Relaxed structures: Immm V3B4(112) on P-62m CaAgAs(10-10)

1 cell of V3B4(112) on 1 of CaAgAs(10-10), with [1-10] along [0001]; the film is strained by +4.0% and +0.7% in the plane and −0.7% along its normal. The learned potential PET-MAD placed the film on the substrate, for up to three pairs of terminations. DFT then relaxed up to 6 Å on each side of the interface, with the rest of the substrate held and the rest of the film rigid, and the same atoms of each slab alone.

The interface (12 Ag, 12 As, 24 B, 12 Ca and 18 V atoms), relaxed in r2SCAN+rVV10:
78
Lattice="4.2642 0 0 0 7.1804 0 0 0 50.4" pbc="T T F"
As 0.001 0.005 7.531
Ca 4.263 2.899 7.618
Ag 2.132 5.588 7.787
Ag 2.127 0.902 9.08
As 2.132 3.571 9.532
Ca 4.263 5.732 10.132
Ca 4.263 2.072 11.175
As 2.131 7.178 11.697
Ag 2.132 4.486 12.184
Ag 2.132 1.798 13.736
As 0 3.59 13.736
Ca 0 6.562 13.736
Ag 2.132 4.486 15.288
As 2.132 0 15.809
Ca 0 2.104 16.309
Ca 0 5.695 17.381
As 2.132 3.59 17.881
Ag 2.132 0.896 18.402
As 0 0 19.954
Ca 0 2.971 19.954
Ag 2.132 5.388 19.954
Ag 2.132 0.896 21.506
As 2.132 3.59 22.027
Ca 0 5.695 22.527
Ca 0 2.104 23.599
As 2.132 0 24.1
Ag 2.132 4.486 24.621
Ag 2.132 1.834 26.149
As 0.003 3.594 26.191
Ca 4.252 6.555 26.153
Ag 2.131 4.497 27.735
As 2.099 7.158 28.131
Ca 0.006 2.1 28.75
Ca 4.212 5.72 29.962
As 2.15 3.448 30.4
Ag 2.177 0.79 30.535
B 2.599 4.506 32.123
B 3.705 0.219 32.232
V 0.479 3.768 32.385
B 3.709 5.719 32.656
V 1.554 6.525 32.688
V 2.638 2.189 32.806
B 0.496 1.449 32.855
B 0.424 5.15 34.087
B 1.516 0.919 34.241
V 2.566 4.467 34.307
V 3.659 0.078 34.522
V 0.442 2.835 34.74
B 1.505 6.4 34.794
B 2.566 2.163 34.97
B 2.544 5.826 36.085
B 3.607 1.596 36.264
V 0.399 5.152 36.3
V 1.477 0.743 36.521
V 2.534 3.529 36.76
B 3.601 7.082 36.781
B 0.396 2.852 36.971
B 0.384 6.506 38.069
B 1.444 2.276 38.26
V 2.511 5.829 38.281
V 3.569 1.427 38.507
V 0.361 4.207 38.742
B 1.427 0.581 38.777
B 2.489 3.528 38.951
B 2.467 0.018 40.071
B 3.523 2.956 40.242
V 0.331 6.507 40.298
V 1.385 2.116 40.48
V 2.449 4.892 40.722
B 3.52 1.263 40.791
B 0.323 4.189 40.958
V 2.393 0.005 42.235
B 0.278 0.744 42.211
V 3.446 2.818 42.388
B 1.334 3.649 42.438
V 0.246 5.555 42.634
B 1.393 1.956 42.729
B 2.419 4.959 42.9

The slab of P-62m CaAgAs(10-10) alone (12 Ag, 12 As and 12 Ca atoms), relaxed in r2SCAN+rVV10:
36
Lattice="4.2642 0 0 0 7.1804 0 0 0 36" pbc="T T F"
As 0.001 0.005 6.52
Ca 4.263 2.899 6.608
Ag 2.132 5.588 6.776
Ag 2.127 0.902 8.069
As 2.132 3.571 8.522
Ca 4.263 5.732 9.121
Ca 4.263 2.072 10.164
As 2.131 7.178 10.686
Ag 2.132 4.486 11.174
Ag 2.132 1.798 12.725
As 0 3.59 12.725
Ca 0 6.562 12.725
Ag 2.132 4.486 14.277
As 2.132 0 14.798
Ca 0 2.104 15.299
Ca 0 5.695 16.37
As 2.132 3.59 16.871
Ag 2.132 0.896 17.392
As 0 0 18.944
Ca 0 2.971 18.944
Ag 2.132 5.388 18.944
Ag 2.132 0.896 20.495
As 2.132 3.59 21.016
Ca 0 5.695 21.517
Ca 0 2.104 22.589
As 2.132 0 23.089
Ag 2.132 4.486 23.61
Ag 2.134 1.813 25.136
As 0.001 3.608 25.113
Ca 0.001 6.568 25.174
Ag 2.133 4.502 26.707
As 2.133 7.154 27.238
Ca 0.002 2.258 27.69
Ca 0.002 5.634 28.934
As 2.134 3.725 29.284
Ag 2.134 1.202 29.513

The strained slab of Immm V3B4(112) alone (24 B and 18 V atoms), relaxed in r2SCAN+rVV10:
42
Lattice="4.2642 0 0 0 7.1804 0 0 0 24" pbc="T T F"
B 2.591 4.374 6.62
B 3.629 0.211 6.787
V 0.495 3.779 6.895
B 3.675 5.695 7.027
V 1.542 6.507 7.106
B 0.477 1.438 7.249
V 2.616 2.168 7.264
B 0.417 5.162 8.551
B 1.496 0.906 8.689
V 2.561 4.462 8.794
V 3.632 0.053 9.032
V 0.426 2.831 9.217
B 1.486 6.395 9.261
B 2.549 2.149 9.438
B 2.523 5.828 10.567
B 3.589 1.593 10.739
V 0.393 5.151 10.776
V 1.46 0.737 10.998
V 2.516 3.524 11.239
B 3.583 7.077 11.26
B 0.378 2.847 11.45
B 0.366 6.501 12.548
B 1.425 2.271 12.738
V 2.493 5.824 12.76
V 3.55 1.422 12.985
V 0.343 4.203 13.221
B 1.409 0.577 13.256
B 2.471 3.523 13.429
B 2.449 0.013 14.55
B 3.505 2.951 14.721
V 0.312 6.502 14.777
V 1.367 2.111 14.959
V 2.431 4.887 15.2
B 3.502 1.258 15.27
B 0.305 4.184 15.436
V 2.375 0.001 16.714
B 0.26 0.739 16.689
V 3.428 2.813 16.867
B 1.316 3.644 16.917
V 0.228 5.55 17.113
B 1.375 1.951 17.208
B 2.4 4.954 17.378

The interface (12 Ag, 12 As, 24 B, 12 Ca and 18 V atoms), relaxed in r2SCAN+rVV10:
78
Lattice="4.2642 0 0 0 7.1804 0 0 0 50.4" pbc="T T F"
Ag 2.128 1.228 7.457
As 2.134 3.754 7.686
Ca 0.002 5.638 8.053
Ca 4.261 2.271 9.283
As 2.131 7.157 9.728
Ag 2.128 4.495 10.281
Ag 2.133 1.818 11.807
Ca 4.263 6.577 11.787
As 4.264 3.613 11.862
Ag 2.132 4.486 13.337
As 2.132 0 13.858
Ca 0 2.104 14.358
Ca 0 5.695 15.43
As 2.132 3.59 15.93
Ag 2.132 0.896 16.451
As 0 0 18.003
Ca 0 2.971 18.003
Ag 2.132 5.388 18.003
Ag 2.132 0.896 19.555
As 2.132 3.59 20.076
Ca 0 5.695 20.576
Ca 0 2.104 21.648
As 2.132 0 22.149
Ag 2.132 4.486 22.67
Ag 2.132 1.798 24.222
As 0 3.59 24.222
Ca 0 6.562 24.222
Ag 2.132 4.486 25.773
As 2.133 7.168 26.307
Ca 0.009 2.091 26.749
Ca 0.009 5.675 27.897
As 2.171 3.579 28.332
Ag 2.151 0.778 28.932
Ca 0.099 2.809 30.191
As 4.19 7.081 30.512
Ag 2.211 5.069 30.625
B 3.879 1.133 32.199
V 1.798 0.453 32.34
B 0.72 4.025 32.396
B 0.73 2.351 32.761
V 2.849 3.162 32.759
V 3.942 5.952 32.847
B 1.792 5.268 32.975
B 1.747 1.754 34.147
B 2.823 4.724 34.328
V 3.889 1.075 34.364
V 0.696 3.879 34.616
V 1.754 6.642 34.815
B 2.812 3.016 34.862
B 3.88 5.969 35.035
B 3.857 2.445 36.154
B 0.659 5.403 36.334
V 1.717 1.772 36.363
V 2.79 4.549 36.594
V 3.849 0.15 36.83
B 0.652 3.704 36.852
B 1.712 6.654 37.041
B 1.7 3.127 38.14
B 2.759 6.078 38.33
V 3.826 2.451 38.352
V 0.62 5.229 38.577
V 1.676 0.829 38.812
B 2.742 4.383 38.848
B 3.804 0.15 39.021
B 3.783 3.82 40.142
B 0.574 6.758 40.313
V 1.646 3.129 40.369
V 2.7 5.918 40.551
V 3.764 1.513 40.792
B 0.571 5.065 40.862
B 1.638 0.811 41.028
V 3.709 3.808 42.306
B 1.593 4.546 42.281
B 2.649 0.27 42.509
V 0.497 6.62 42.459
V 1.561 2.176 42.705
B 2.708 5.758 42.799
B 3.734 1.581 42.97

The slab of P-62m CaAgAs(10-10) alone (12 Ag, 12 As and 12 Ca atoms), relaxed in r2SCAN+rVV10:
36
Lattice="4.2642 0 0 0 7.1804 0 0 0 36" pbc="T T F"
Ag 2.128 1.228 6.514
As 2.134 3.754 6.742
Ca 0.002 5.638 7.11
Ca 4.261 2.271 8.34
As 2.131 7.157 8.785
Ag 2.128 4.495 9.337
Ca 4.263 6.577 10.843
Ag 2.133 1.818 10.863
As 4.264 3.613 10.919
Ag 2.132 4.486 12.393
As 2.132 0 12.914
Ca 0 2.104 13.415
Ca 0 5.695 14.486
As 2.132 3.59 14.987
Ag 2.132 0.896 15.508
As 0 0 17.06
Ca 0 2.971 17.06
Ag 2.132 5.388 17.06
Ag 2.132 0.896 18.612
As 2.132 3.59 19.133
Ca 0 5.695 19.633
Ca 0 2.104 20.705
As 2.132 0 21.205
Ag 2.132 4.486 21.726
Ag 2.132 1.798 23.278
As 0 3.59 23.278
Ca 0 6.562 23.278
Ag 2.132 4.486 24.83
As 2.132 7.175 25.312
Ca 0 2.069 25.852
Ca 0 5.729 26.92
As 2.132 3.558 27.496
Ag 2.133 0.907 27.937
Ag 2.133 5.617 29.229
Ca 0 2.916 29.421
As 0.001 0.039 29.493

The interface (12 Ag, 12 As, 24 B, 12 Ca and 18 V atoms), relaxed in r2SCAN+rVV10:
78
Lattice="4.2642 0 0 0 7.1804 0 0 0 50.4" pbc="T T F"
Ca 4.262 1.94 7.305
As 2.13 0.12 7.694
Ag 2.128 4.766 8.433
As 4.262 3.612 9.723
Ca 4.262 6.623 9.728
Ag 2.131 1.835 9.801
Ag 2.132 4.492 11.343
As 2.131 0.01 11.863
Ca 0 2.104 12.331
Ca 0 5.695 13.403
As 2.132 3.59 13.903
Ag 2.132 0.896 14.424
As 0 0 15.976
Ca 0 2.971 15.976
Ag 2.132 5.388 15.976
Ag 2.132 0.896 17.528
As 2.132 3.59 18.049
Ca 0 5.695 18.549
Ca 0 2.104 19.621
As 2.132 0 20.122
Ag 2.132 4.486 20.642
Ag 2.132 1.798 22.194
As 0 3.59 22.194
Ca 0 6.562 22.194
Ag 2.132 4.486 23.746
As 2.132 0 24.267
Ca 0 2.104 24.768
Ca 4.26 5.679 25.805
As 2.127 3.581 26.385
Ag 2.12 0.937 26.804
Ag 2.134 5.54 28.206
As 4.227 0.08 28.291
Ca 0.01 2.901 28.495
Ag 2.196 0.677 30.327
Ca 0.087 5.596 30.59
As 2.153 3.518 30.682
B 1.961 2.28 32.383
V 4.149 3.026 32.526
B 3.031 6.617 32.536
V 0.942 0.286 32.921
B 3.096 1.098 32.938
V 2.021 4.632 33.045
B 4.132 5.387 33.131
B 4.098 1.698 34.326
V 1.972 2.37 34.55
B 0.901 5.911 34.494
V 3.043 6.759 34.785
B 0.898 0.435 35.037
V 4.093 3.989 34.988
B 1.952 4.667 35.221
B 1.935 1.008 36.331
V 4.063 1.679 36.547
B 2.999 5.232 36.51
V 0.863 6.086 36.77
V 1.924 3.301 37.006
B 2.991 6.928 37.027
B 4.051 3.978 37.217
B 4.039 0.323 38.315
V 1.901 1 38.527
B 0.834 4.553 38.506
V 2.959 5.402 38.753
V 4.016 2.622 38.988
B 0.817 6.248 39.024
B 1.879 3.301 39.197
B 1.858 6.811 40.318
V 3.985 0.322 40.544
B 2.913 3.873 40.488
V 0.775 4.713 40.726
V 1.839 1.938 40.968
B 2.91 5.566 41.037
B 3.977 2.64 41.204
B 3.932 6.085 42.457
V 1.784 6.824 42.481
V 2.836 4.011 42.635
B 0.724 3.18 42.685
V 3.9 1.274 42.881
B 0.783 4.874 42.975
B 1.809 1.87 43.146

The slab of P-62m CaAgAs(10-10) alone (12 Ag, 12 As and 12 Ca atoms), relaxed in r2SCAN+rVV10:
36
Lattice="4.2642 0 0 0 7.1804 0 0 0 38.4" pbc="T T F"
Ca 4.262 1.94 7.422
As 2.13 0.12 7.812
Ag 2.128 4.766 8.551
As 4.262 3.612 9.841
Ca 4.262 6.623 9.845
Ag 2.131 1.835 9.918
Ag 2.132 4.492 11.461
As 2.131 0.01 11.981
Ca 0 2.104 12.448
Ca 0 5.695 13.52
As 2.132 3.59 14.021
Ag 2.132 0.896 14.542
As 0 0 16.094
Ca 0 2.971 16.094
Ag 2.132 5.388 16.094
Ag 2.132 0.896 17.645
As 2.132 3.59 18.166
Ca 0 5.695 18.667
Ca 0 2.104 19.739
As 2.132 0 20.239
Ag 2.132 4.486 20.76
Ag 2.132 1.798 22.312
As 0 3.59 22.312
Ca 0 6.562 22.312
Ag 2.132 4.486 23.864
As 2.132 0 24.385
Ca 0 2.104 24.885
Ca 0 5.683 25.966
As 2.132 3.584 26.443
Ag 2.134 0.87 26.943
Ag 2.133 5.402 28.507
Ca 0.001 3.005 28.565
As 0.001 7.178 28.595
Ag 2.134 1.151 29.855
As 2.133 3.692 30.605
Ca 0.001 5.49 31.008
